Relaxed point defects in MgCdSe2 (Pna21)

Each is one defect in a periodic cell, named by the atoms that it adds and removes. Nearby atoms may have rearranged, and its site needn't be the most stable one. Unless it was free, the lattice is the bulk crystal's, which may come from another functional.

Mg in place of one Se atom (Cd12Mg13Se23, charge -1, atomic moments summing to 0.3 μB), relaxed in r2SCAN:
48
Lattice="-7.4116 0 6.9557 0 -8.5448 6.9557 7.4116 8.5448 6.9557" pbc="T T T"
Se 0.783 0.962 2.666
Cd -0.574 -1.161 3.422
Se -0.619 -5.403 5.938
Se -0.645 -1.091 6.071
Se -4.228 0.995 6.133
Se 3.099 0.97 6.057
Se -0.64 3.216 6.158
Se 3.074 5.387 6.381
Mg 0.593 -3.248 6.651
Cd 4.337 3.138 6.946
Mg -3.02 -1.102 7.021
Cd 0.617 1.054 7.038
Cd 0.56 -3.523 9.344
Se -6.69 -3.327 9.548
Se -3.034 -5.49 9.601
Se -2.789 -1.035 9.6
Se 4.314 -0.942 9.559
Se 4.375 3.191 9.624
Se 0.533 5.306 9.577
Se 4.303 7.535 9.601
Se 0.586 1.257 9.688
Se -3.277 3.351 9.806
Mg 6.826 3.15 10.349
Cd -4.122 -3.2 10.428
Mg -4.165 1.053 10.421
Mg 3.07 1.129 10.392
Mg -0.811 3.293 10.441
Cd 3.046 5.34 10.434
Mg -4.309 -7.494 10.523
Mg -0.638 -5.642 10.558
Mg -0.328 -0.968 10.602
Cd 2.29 -2.128 10.961
Se 3.121 0.956 12.979
Se -0.566 3.229 13.032
Se -4.318 -3.201 13.061
Se 3.08 5.384 13.132
Se -0.724 -1.119 13.162
Se -0.639 7.405 13.155
Cd -6.749 -7.485 13.927
Mg 0.589 -3.203 13.943
Cd 0.63 1.021 13.928
Cd 4.331 3.152 13.892
Mg 0.634 5.314 13.932
Mg -3.156 -1.099 13.976
Mg 4.343 -1.071 14.003
Cd -3.103 -5.347 14.162
Se 0.709 1.079 16.59
Cd -0.646 -1.05 17.436

Mg in place of one Se atom (Cd12Mg13Se23, charge -3, atomic moments summing to 0.3 μB), loosely relaxed in r2SCAN:
48
Lattice="-7.4116 0 6.9557 0 -8.5448 6.9557 7.4116 8.5448 6.9557" pbc="T T T"
Se 0.586 1.194 2.705
Cd -0.595 -1.033 3.486
Se -0.59 -5.349 5.916
Se -0.612 -1.158 6.125
Se -4.253 1.046 6.069
Se 3.136 1.046 6.065
Se -0.572 3.175 6.141
Cd 4.288 3.348 6.773
Mg 0.635 -3.323 7.032
Mg -3.05 -1.044 6.987
Cd 0.648 0.994 7.122
Cd -0.769 -2.524 9.433
Cd 1.852 -3.976 9.473
Se -6.804 -3.254 9.498
Se -3.259 -0.897 9.485
Se 4.418 3.287 9.499
Se 4.275 7.557 9.528
Se -3.131 -5.473 9.64
Se 4.173 -1.047 9.56
Se 0.549 5.244 9.593
Se -2.914 3.174 9.734
Se 0.799 0.96 9.788
Mg 3.265 1.194 10.335
Mg 6.829 3.204 10.336
Cd -4.238 -3.145 10.374
Mg -4.333 1.181 10.425
Cd 3.06 5.377 10.41
Mg -4.371 -7.51 10.48
Mg -0.616 -5.155 10.467
Mg -0.508 3.041 10.467
Mg 1.423 -1.603 11.022
Se -4.297 -3.106 13.02
Se 2.983 -2.991 13.049
Se 3.185 1.072 12.958
Se -0.525 3.247 13.047
Se -0.563 -1.127 13.072
Se 3.077 5.417 13.082
Se -0.624 7.458 13.124
Mg -3.014 -1.039 13.93
Mg 4.328 -1.035 13.918
Mg 0.637 5.363 13.905
Cd -6.739 -7.409 13.974
Mg 0.594 -3.235 13.965
Cd 0.664 1.01 13.952
Cd 4.411 3.257 13.963
Cd -3.082 -5.271 14.063
Se 0.623 1.056 16.617
Cd -0.778 -1.128 17.384

Cd in place of one Se atom (Cd13Mg12Se23, charge +4), relaxed in r2SCAN:
48
Lattice="-7.4116 0 6.9557 0 -8.5448 6.9557 7.4116 8.5448 6.9557" pbc="T T T"
Se 0.63 1.098 2.664
Cd -0.711 -1.026 3.455
Mg 0.546 -3.303 5.577
Se -0.62 -5.416 6.145
Se -4.26 0.985 6.077
Se 3.122 0.915 6.161
Se -0.546 -1.08 6.284
Se 3.137 5.295 6.294
Cd 0.517 1.428 6.761
Mg -3.095 -1.111 6.956
Cd 4.412 3.11 7.116
Cd 1.792 -1.097 7.845
Se 4.079 -1.113 9.461
Se -3.245 -1.043 9.529
Se 0.697 1.027 9.486
Se 0.531 5.219 9.504
Se -3.249 -5.464 9.579
Se -3.001 2.984 9.708
Se 4.236 3.104 9.726
Se 4.208 7.48 9.672
Se -6.904 -3.343 9.828
Mg -4.469 -7.542 10.477
Mg -0.993 -5.8 10.52
Cd -4.27 -3.257 10.472
Mg -4.422 1.005 10.537
Mg 6.622 2.991 10.541
Mg -0.547 3.15 10.493
Cd -0.985 -0.602 10.603
Mg 3.08 1.022 10.573
Cd 2.989 5.295 10.551
Cd 3.721 -3.328 10.771
Se -0.762 -5.067 12.913
Se -0.445 -1.105 13.055
Se 3.166 0.925 13.082
Se -0.562 3.203 13.057
Se -4.384 -3.107 13.227
Se 2.996 5.386 13.203
Se -0.679 7.315 13.206
Cd -6.754 -7.598 13.881
Mg 0.698 -3.213 13.917
Mg -2.786 -1.119 13.863
Cd 4.264 3.19 13.858
Cd -3.203 -5.401 14.04
Cd 0.724 1.112 14.003
Mg 4.328 -1.111 14.073
Mg 0.595 5.265 14.075
Se 0.518 1.006 16.625
Cd -0.516 -1.196 17.545

Cd in place of one Se atom (Cd13Mg12Se23, charge -2), relaxed in r2SCAN:
48
Lattice="-7.4116 0 6.9557 0 -8.5448 6.9557 7.4116 8.5448 6.9557" pbc="T T T"
Cd 0.679 0.86 2.747
Cd -0.596 -1.315 3.617
Cd 0.603 0.901 5.535
Se -0.6 -5.277 6.023
Se -4.287 1.043 5.973
Se -0.623 3.282 6.163
Se 3.048 5.406 6.198
Se 3.237 1.041 6.331
Se -0.829 -1.243 6.422
Mg 0.567 -3.232 7.031
Mg -3.231 -0.988 7.115
Cd 4.345 3.278 7.128
Se -6.754 -3.54 9.538
Se 0.631 1.163 9.529
Se 4.259 7.454 9.534
Se 0.567 -3.074 9.596
Se 4.291 -0.979 9.598
Se -2.96 3.298 9.645
Se 0.599 5.265 9.553
Se -2.84 -5.383 9.687
Se -3.394 -0.823 9.696
Se 4.334 3.163 9.769
Mg -4.213 -7.481 10.384
Cd -0.763 -0.858 10.367
Cd -4.29 -3.236 10.474
Cd 3.06 -3.158 10.486
Mg 2.969 1.07 10.455
Mg 6.802 3.037 10.453
Mg -0.534 3.161 10.468
Mg -0.322 -5.21 10.573
Cd 3.049 5.373 10.555
Mg -4.259 1.454 10.781
Se -0.602 3.236 13.049
Se -0.653 -1.141 13.088
Se 3.132 1.04 13.051
Se -0.663 7.393 13.1
Se -4.402 -3.134 13.154
Se 3.006 5.411 13.218
Cd -3.127 -5.356 13.923
Mg 0.61 -3.21 13.947
Mg 4.342 -1.06 13.938
Cd 0.612 1.039 13.938
Mg -3.049 -1.107 13.992
Cd 4.365 3.239 13.977
Mg 0.563 5.33 13.971
Cd -6.781 -7.414 14.059
Se 0.709 1.003 16.598
Cd -0.631 -1.151 17.448

Cd in place of one Se atom (Cd13Mg12Se23, charge -4), relaxed in r2SCAN:
48
Lattice="-7.4116 0 6.9557 0 -8.5448 6.9557 7.4116 8.5448 6.9557" pbc="T T T"
Cd -0.383 1.144 2.563
Cd -0.191 -1.336 3.538
Cd 0.508 1.083 5.234
Se -4.01 1.048 5.856
Se 3.214 1.026 5.932
Se -0.434 -5.369 6.05
Se -0.595 3.439 6.313
Se 3.141 5.445 6.258
Se -0.651 -1.216 6.353
Mg -3.072 -1.086 6.933
Cd 4.317 3.115 6.997
Cd -2.853 -5.34 7.119
Mg 0.576 -3.252 7.089
Se -3.203 -0.887 9.502
Se 0.691 1.133 9.542
Se 4.289 -1.041 9.583
Se 0.515 5.223 9.578
Se 4.369 7.323 9.59
Se -3.224 -5.003 9.737
Se 0.575 -3.171 9.674
Se 4.374 3.016 9.676
Se -3.15 3.102 9.662
Mg -4.838 1.063 10.139
Mg -3.905 -7.449 10.259
Cd -0.674 -0.911 10.385
Mg -0.666 3.07 10.359
Cd 3.049 5.256 10.446
Cd 3.087 -3.253 10.542
Cd -4.656 -2.891 10.459
Mg 3.007 1.013 10.509
Mg 6.825 2.933 10.485
Mg -0.813 -5.07 10.712
Se -0.588 3.227 12.94
Se -0.646 -1.053 13.126
Se 3.227 1.026 13.102
Se 3.098 5.317 13.14
Se -0.501 7.487 13.102
Se -4.423 -3.068 13.155
Mg 0.623 5.314 13.795
Mg -3.12 -0.986 13.947
Cd -3.116 -5.262 13.962
Mg 0.676 -3.071 13.992
Mg 4.522 -1.037 14.027
Cd 0.676 1.116 13.955
Cd -6.257 -7.458 14.318
Se 0.488 4.879 16.29
Se 0.857 0.971 16.603
Cd -0.594 -1.11 17.448

Cd in place of one Se atom (Cd13Mg12Se23, charge +3, atomic moments summing to 0.5 μB), relaxed in r2SCAN:
48
Lattice="-7.4116 0 6.9557 0 -8.5448 6.9557 7.4116 8.5448 6.9557" pbc="T T T"
Se 0.683 1.085 2.64
Cd -0.696 -1.007 3.475
Mg 0.538 -3.303 5.579
Se -0.665 3.321 6.039
Se -0.65 -5.431 6.07
Se -4.265 0.986 6.069
Se 3.151 0.998 6.08
Se -0.573 -1.109 6.26
Se 3.069 5.367 6.256
Cd 0.656 1.231 6.879
Mg -3.085 -1.105 6.962
Cd 4.363 3.171 7.03
Cd 1.443 -1.735 8.441
Se -3.127 -1.036 9.541
Se 4.176 -1.023 9.48
Se 0.534 5.256 9.538
Se -3.167 -5.433 9.62
Se 0.696 1.133 9.569
Se 4.233 7.503 9.632
Se -3.039 3.089 9.664
Se 4.27 3.169 9.664
Se -6.851 -3.312 9.816
Mg -4.434 -7.521 10.463
Cd -4.22 -3.211 10.501
Cd -0.731 -0.855 10.508
Mg -4.334 1.036 10.492
Mg 3.098 1.097 10.531
Mg 6.66 3.015 10.455
Mg -0.6 3.199 10.514
Cd 2.999 5.327 10.54
Mg -0.906 -5.812 10.576
Cd 3.563 -3.246 10.704
Se -0.576 -1.158 13.071
Se 3.134 0.962 13.057
Se -0.566 3.233 13.077
Se 3.002 5.394 13.199
Se -0.682 7.334 13.175
Se -4.424 -3.114 13.261
Mg -2.973 -1.043 13.845
Cd -6.767 -7.579 13.865
Mg 0.632 -3.223 13.946
Cd 0.654 1.051 13.933
Cd 4.261 3.196 13.893
Cd -3.155 -5.385 13.978
Mg 4.321 -1.075 14.027
Mg 0.596 5.297 14.061
Se 0.567 1.022 16.58
Cd -0.615 -1.143 17.482

Cd in place of one Se atom (Cd13Mg12Se23, charge -1, atomic moments summing to 0.4 μB), relaxed in r2SCAN:
48
Lattice="-7.4116 0 6.9557 0 -8.5448 6.9557 7.4116 8.5448 6.9557" pbc="T T T"
Cd 0.645 0.908 2.719
Cd -0.692 -1.326 3.746
Cd 0.634 0.933 5.532
Se -0.591 -5.258 6.004
Se -4.274 1.027 5.98
Se -0.607 3.271 6.2
Se 3.064 5.417 6.219
Se 3.233 1.033 6.341
Se -0.767 -1.224 6.433
Mg 0.596 -3.258 7.048
Mg -3.205 -1.009 7.077
Cd 4.364 3.287 7.114
Se -6.799 -3.375 9.539
Se 0.628 1.157 9.498
Se 4.297 7.488 9.539
Se -2.948 -5.39 9.637
Se 0.581 -3.158 9.616
Se 4.274 -0.994 9.603
Se 0.582 5.28 9.567
Se -3.289 -0.935 9.664
Se -3.021 3.226 9.68
Se 4.336 3.171 9.751
Mg -4.262 -7.487 10.397
Cd -0.661 -0.894 10.41
Mg 2.964 1.078 10.438
Mg 6.803 3.123 10.429
Cd -4.33 -3.251 10.505
Cd 3.081 -3.171 10.518
Mg -0.551 3.151 10.455
Cd 3.05 5.374 10.522
Mg -0.596 -5.115 10.637
Mg -4.084 1.226 10.797
Se 3.13 1.034 13.031
Se -0.589 3.245 13.041
Se -0.646 -1.141 13.109
Se -0.649 7.422 13.084
Se -4.379 -3.161 13.171
Se 3.015 5.418 13.187
Mg 4.362 -1.04 13.921
Cd 0.623 1.051 13.929
Cd 4.36 3.236 13.902
Mg 0.568 5.352 13.93
Cd -6.783 -7.409 14.012
Cd -3.126 -5.387 13.961
Mg 0.633 -3.197 13.966
Mg -3.046 -1.123 14.008
Se 0.686 1.066 16.588
Cd -0.637 -1.103 17.422

Cd in place of one Se atom (Cd13Mg12Se23, charge -3, atomic moments summing to 0.4 μB), loosely relaxed in r2SCAN:
48
Lattice="-7.4116 0 6.9557 0 -8.5448 6.9557 7.4116 8.5448 6.9557" pbc="T T T"
Cd 0.116 1.25 2.77
Cd 0.186 -1.315 3.565
Cd 0.417 1.131 5.52
Se -4.153 1.016 5.934
Se -0.516 -5.35 6.032
Se 3.137 1.015 6.038
Se -0.688 -1.254 6.3
Se 3.097 5.448 6.256
Se -0.701 3.507 6.404
Mg -3.089 -1.089 6.949
Cd 4.315 3.151 6.977
Mg 0.544 -3.269 7.101
Se 0.683 1.156 9.444
Se -3.134 -1.037 9.523
Se 4.255 -1.047 9.551
Se 4.351 3.095 9.65
Se 0.641 5.288 9.609
Se 4.555 7.53 9.566
Se -3.101 -5.24 9.663
Se 0.581 -3.173 9.681
Se -3.142 3.072 9.711
Mg -4.146 -7.505 10.335
Mg -0.616 3.124 10.294
Cd -4.521 -3.135 10.41
Cd -0.604 -0.889 10.371
Mg -4.586 0.91 10.374
Mg 2.991 1.052 10.436
Cd 3.215 5.439 10.392
Cd 3.087 -3.258 10.541
Mg 6.78 2.991 10.467
Mg -0.777 -5.039 10.805
Se -0.626 3.229 12.888
Se 3.165 1.031 13.032
Se -4.463 -3.122 13.118
Se -0.68 -1.036 13.102
Se 3.06 5.369 13.079
Se -0.585 7.451 13.062
Mg 0.59 5.304 13.751
Mg -3.146 -1.051 13.921
Cd 0.635 1.135 13.914
Cd 4.439 3.239 13.947
Cd -3.237 -5.306 14.022
Mg 0.651 -3.026 14.022
Mg 4.442 -1.02 13.988
Cd -6.518 -7.513 14.189
Se 0.552 4.861 16.251
Se 0.748 0.989 16.572
Cd -0.649 -1.118 17.405

One interstitial Mg atom (Cd24Mg25Se48, charge +2), relaxed in r2SCAN:
97
Lattice="-7.4116 -8.5448 -6.9557 -7.4116 8.5448 -6.9557 14.8232 0 -6.9557" pbc="T T T"
Se 0.689 0.993 -18.348
Mg -4.345 1.081 -17.412
Mg 3.12 1.122 -17.371
Cd 3.116 -3.293 -17.329
Cd -0.787 -1.078 -17.319
Se -0.556 3.237 -14.888
Se -7.888 -1.113 -14.848
Se -4.231 1.038 -14.849
Se 3.08 0.995 -14.838
Se 3.067 5.407 -14.754
Se -4.319 -3.184 -14.746
Se 3.008 -3.14 -14.722
Se -0.671 -1.118 -14.713
Mg -10.234 -1.083 -14.073
Cd -6.714 1.113 -13.962
Mg 0.617 5.335 -13.97
Cd 4.23 -5.344 -13.892
Mg 0.572 -3.216 -13.91
Mg -3.117 -1.075 -13.92
Mg 4.29 -1.064 -13.905
Cd 0.597 1.073 -13.882
Cd -3.042 3.229 -13.915
Cd 4.24 3.189 -13.914
Mg -13.018 -1.056 -12.791
Se -10.655 -1.032 -11.473
Se 8.035 5.404 -11.482
Se 7.976 -3.262 -11.379
Se -6.848 -3.245 -11.409
Se -3.129 -1.02 -11.353
Se 0.566 5.251 -11.403
Se 4.217 7.515 -11.372
Se 0.651 -7.396 -11.305
Se 4.372 -5.402 -11.256
Se 0.573 -3.262 -11.348
Se 4.268 -1.025 -11.349
Se -6.773 1.104 -11.303
Se 8.055 1.114 -11.273
Se -10.493 3.171 -11.284
Se 4.368 3.159 -11.271
Se -3.074 -5.41 -11.24
Se 0.651 1.117 -11.237
Se -3.075 3.17 -11.238
Cd -0.589 7.478 -10.567
Mg 6.808 -5.359 -10.492
Mg -8.047 -5.325 -10.542
Mg -0.633 -5.339 -10.453
Cd -4.341 -3.204 -10.466
Cd 10.465 -3.188 -10.455
Cd -7.997 -1.073 -10.473
Mg 10.488 1.045 -10.464
Mg -4.33 1.061 -10.467
Mg -8.053 3.174 -10.516
Mg 6.798 3.207 -10.5
Cd -4.347 5.359 -10.455
Cd 3.069 -3.215 -10.423
Cd -0.628 -1.075 -10.429
Cd 6.755 -1.074 -10.431
Mg 3.094 1.072 -10.439
Mg -0.632 3.193 -10.448
Cd 3.034 5.308 -10.444
Se -8.126 -5.118 -7.972
Se -8.106 3.078 -7.955
Se -0.61 -5.298 -7.877
Se -4.292 1.027 -7.893
Se 3.117 1.018 -7.869
Se 10.561 0.993 -7.901
Se -0.608 3.257 -7.875
Se 6.848 3.257 -7.938
Se -4.346 -7.627 -7.791
Se -4.376 -3.161 -7.797
Se 3.038 -3.163 -7.762
Se -8.124 -1.121 -7.83
Se -0.657 -1.119 -7.765
Se 6.74 -1.124 -7.776
Se -4.438 5.503 -7.707
Se -7.953 7.423 -7.704
Cd -6.939 -7.212 -7.174
Mg -6.939 5.09 -7.144
Cd -3.103 -5.344 -6.978
Mg 0.597 -3.21 -6.965
Mg -6.799 -3.147 -6.984
Mg -3.091 -1.072 -6.981
Mg 4.297 -1.072 -6.97
Mg 11.753 -1.076 -6.972
Cd -6.771 0.994 -6.967
Cd 0.62 1.067 -6.962
Cd 8.045 1.061 -7.011
Cd -3.108 3.228 -6.999
Cd 4.363 3.175 -6.959
Mg 0.664 5.308 -7.018
Se 0.564 -3.263 -4.373
Se -3.116 -1.023 -4.398
Se 4.281 -1.014 -4.382
Se 0.65 1.119 -4.275
Se -3.079 3.13 -4.345
Cd -0.626 -1.067 -3.49
Mg 3.082 1.052 -3.474

One interstitial Cd atom (Cd25Mg24Se48, charge +2), relaxed in r2SCAN:
97
Lattice="-7.4116 -8.5448 -6.9557 -7.4116 8.5448 -6.9557 14.8232 0 -6.9557" pbc="T T T"
Se 0.692 1.121 -18.196
Cd 3.094 -3.207 -17.372
Cd -0.6 -1.068 -17.363
Mg 3.114 1.041 -17.416
Mg -4.291 1.066 -17.394
Se 3.186 1.029 -14.861
Se -4.262 1.023 -14.822
Se -0.484 3.24 -14.834
Se -4.324 -3.155 -14.708
Se 3.081 -3.152 -14.718
Se -8.042 -1.118 -14.741
Se -0.622 -1.112 -14.704
Se 3.084 5.391 -14.69
Cd -2.97 3.168 -13.956
Cd 4.381 -5.333 -13.937
Mg 0.638 -3.203 -13.915
Mg -10.462 -1.123 -13.922
Mg -3.064 -1.067 -13.916
Mg 4.362 -1.066 -13.949
Cd 0.698 1.047 -13.903
Cd -6.753 1.052 -13.93
Cd 4.35 3.196 -13.872
Mg 0.641 5.347 -13.902
Se 7.969 -3.245 -11.36
Se -10.512 -1.023 -11.363
Se 4.316 -0.985 -11.383
Se 4.401 -5.418 -11.28
Se -6.794 -3.25 -11.347
Se 0.62 -3.258 -11.332
Se -3.106 -1.009 -11.329
Se -6.753 1.105 -11.278
Se 8.104 1.114 -11.252
Se -10.418 3.23 -11.33
Se -3.02 3.159 -11.295
Se 0.618 5.289 -11.338
Se 8.017 5.293 -11.33
Se 4.319 7.53 -11.328
Se 0.682 -7.415 -11.23
Se -3.018 -5.396 -11.225
Se 0.679 1.105 -11.229
Se 4.398 3.155 -11.225
Cd -4.298 -3.206 -10.465
Cd 3.156 -3.205 -10.539
Cd -0.603 -1.082 -10.47
Mg -4.313 1.095 -10.513
Mg 10.522 1.101 -10.458
Mg -0.581 3.206 -10.456
Cd -0.588 7.474 -10.453
Mg 6.816 -5.352 -10.439
Mg -7.999 -5.322 -10.448
Mg -0.581 -5.331 -10.448
Cd -8.022 -1.081 -10.441
Cd 6.785 -1.042 -10.425
Mg 3.121 1.077 -10.434
Mg -7.964 3.149 -10.395
Mg 6.836 3.202 -10.422
Cd -4.211 5.34 -10.439
Cd 3.118 5.342 -10.415
Cd 10.369 -3.198 -10.336
Se -4.366 -7.682 -7.945
Se -7.933 -5.273 -7.884
Se 3.251 -3.154 -7.866
Se 3.146 1.013 -7.862
Se 10.598 1.015 -7.904
Se -4.359 1.182 -7.948
Se -0.55 3.245 -7.881
Se -7.993 3.276 -7.865
Se 6.868 3.252 -7.853
Se -0.571 -5.23 -7.821
Se -8.015 -1.129 -7.786
Se 6.84 -1.093 -7.772
Se -4.374 5.394 -7.804
Se -4.244 -3.147 -7.727
Se -0.68 -1.199 -7.727
Se -8.064 7.411 -7.744
Cd -3.168 -5.585 -7.152
Mg 0.895 -3.195 -7.097
Mg -3.19 -0.831 -7.12
Mg -6.755 -3.198 -6.961
Mg 4.412 -1.039 -6.998
Cd 0.649 1.059 -6.98
Cd 4.369 3.204 -6.953
Cd -3.03 3.266 -6.957
Mg 0.651 5.34 -6.972
Cd -6.837 -7.474 -6.921
Mg 11.74 -1.057 -6.931
Cd -6.83 1.081 -6.942
Cd 8.111 1.092 -6.944
Mg -6.786 5.332 -6.931
Cd -1.874 -3.214 -5.829
Se 0.546 -3.24 -4.469
Se -3.074 -1.086 -4.47
Se 4.317 -1.023 -4.433
Se 0.67 1.138 -4.325
Se -3.018 3.158 -4.305
Mg 3.112 1.052 -3.56
Cd -0.558 -0.976 -3.393

One Cd vacancy (Cd23Mg24Se48, charge -2), loosely relaxed in r2SCAN:
95
Lattice="-7.4116 -8.5448 -6.9557 -7.4116 8.5448 -6.9557 14.8232 0 -6.9557" pbc="T T T"
Se 0.66 1.128 -18.317
Cd 3.065 -3.208 -17.37
Cd -0.559 -0.954 -17.414
Mg -4.31 1.06 -17.387
Mg 2.992 1.073 -17.417
Se -4.298 1.013 -14.8
Se 3.142 1.015 -14.809
Se -0.584 3.252 -14.804
Se -4.372 -3.162 -14.704
Se 3.042 -3.172 -14.695
Se -8.081 -1.132 -14.689
Se -0.669 -1.129 -14.706
Se 3.04 5.396 -14.699
Cd 4.481 -5.341 -13.942
Mg 0.611 -3.202 -13.904
Mg -3.096 -1.075 -13.899
Mg 4.316 -1.085 -13.914
Mg -10.569 -0.986 -13.926
Cd -6.811 1.068 -13.887
Cd 0.638 1.054 -13.928
Cd -3.075 3.201 -13.893
Cd 4.341 3.213 -13.914
Mg 0.608 5.336 -13.902
Se -6.847 -3.269 -11.322
Se 0.566 -3.264 -11.324
Se 7.979 -3.271 -11.327
Se -10.551 -1.017 -11.324
Se -3.148 -1.031 -11.323
Se 4.274 -1.026 -11.328
Se 0.565 5.288 -11.322
Se 7.975 5.293 -11.315
Se 4.291 7.518 -11.32
Se 0.643 -7.435 -11.216
Se -3.063 -5.403 -11.22
Se 4.361 -5.399 -11.231
Se -6.767 1.109 -11.215
Se 0.649 1.11 -11.242
Se 8.068 1.112 -11.212
Se -10.464 3.145 -11.223
Se 4.358 3.15 -11.23
Se -3.062 3.154 -11.222
Mg 6.84 -5.437 -10.457
Mg -0.629 -5.351 -10.399
Cd -4.361 -3.227 -10.376
Cd 3.081 -3.235 -10.422
Cd 10.484 -3.217 -10.422
Cd -8.072 -1.087 -10.403
Cd -0.643 -1.073 -10.418
Cd 6.79 -1.094 -10.425
Mg -4.329 1.063 -10.414
Mg 3.089 1.065 -10.431
Mg 10.519 1.056 -10.4
Mg -8.041 3.208 -10.412
Mg -0.619 3.194 -10.425
Mg 6.805 3.212 -10.424
Cd -4.369 5.344 -10.389
Cd 3.082 5.353 -10.425
Cd -0.66 7.476 -10.395
Mg -8.017 -5.36 -10.306
Se 3.122 1.013 -7.861
Se -0.578 3.24 -7.858
Se -4.432 -7.554 -7.812
Se -7.884 -5.414 -7.807
Se -0.589 -5.282 -7.834
Se -0.661 -1.118 -7.757
Se -4.271 1.012 -7.843
Se 10.552 1.012 -7.83
Se 6.829 3.243 -7.844
Se -7.97 3.255 -7.836
Se -4.361 -3.166 -7.725
Se 3.038 -3.155 -7.746
Se -8.058 -1.129 -7.734
Se 6.744 -1.118 -7.746
Se -4.37 5.39 -7.734
Se -8.003 7.536 -7.654
Cd -3.154 -5.462 -6.968
Mg -6.843 -3.301 -6.976
Mg 11.827 -1.079 -6.966
Mg -6.852 5.429 -6.954
Mg 0.596 -3.205 -6.922
Mg -3.1 -1.09 -6.921
Mg 4.308 -1.071 -6.935
Cd -6.784 1.059 -6.933
Cd 0.625 1.059 -6.891
Cd 8.068 1.059 -6.936
Cd -3.083 3.219 -6.917
Cd 4.331 3.199 -6.923
Mg 0.598 5.33 -6.932
Se 0.556 -3.242 -4.36
Se -3.114 -1.024 -4.357
Se 4.262 -1.02 -4.369
Se 0.646 1.101 -4.261
Se -3.042 3.146 -4.258
Mg 3.07 1.061 -3.355
Cd -0.637 -1.064 -3.274
